Relaxed crystal structures

Re3B (Cmcm), relaxed in PBE:
{"group": "Cmcm", "cell": {"a": 2.907, "b": 9.398, "c": 7.331}, "sites": [["Re", "8f", 0, 0.1333, 0.0654], ["Re", "4c", 0, 0.4241, 0.25], ["B", "4c", 0, 0.7458, 0.25]]}

Ta3WRe4 (Im-3m), relaxed in PBE:
{"group": "Im-3m", "cell": {"a": 6.376}, "sites": [["W", "2a", 0, 0, 0], ["Ta", "6b", 0, 0.5, 0.5], ["Re", "8c", 0.25, 0.25, 0.25]]}

ReOs (P-6m2), relaxed in PBE:
{"group": "P-6m2", "cell": {"a": 2.769, "c": 4.391}, "sites": [["Re", "1a", 0, 0, 0], ["Os", "1d", "1/3", "2/3", 0.5]]}

Ta4Re5 (I4/mmm), relaxed in PBE:
{"group": "I4/mmm", "cell": {"a": 3.194, "c": 28.735}, "sites": [["Re", "2a", 0, 0, 0], ["Ta", "4e", 0, 0, 0.4446], ["Re", "4e", 0, 0, 0.1119], ["Ta", "4e", 0, 0, 0.3337], ["Re", "4e", 0, 0, 0.2234]]}

Ta4WRe5 (R-3m), relaxed in PBE:
{"group": "R-3m", "cell": {"a": 4.513, "c": 27.634}, "sites": [["W", "3a", 0, 0, 0], ["Re", "6c", 0, 0, 0.099], ["Ta", "6c", 0, 0, 0.2003], ["Re", "6c", 0, 0, 0.3008], ["Ta", "6c", 0, 0, 0.3998], ["Re", "3b", 0, 0, 0.5]]}
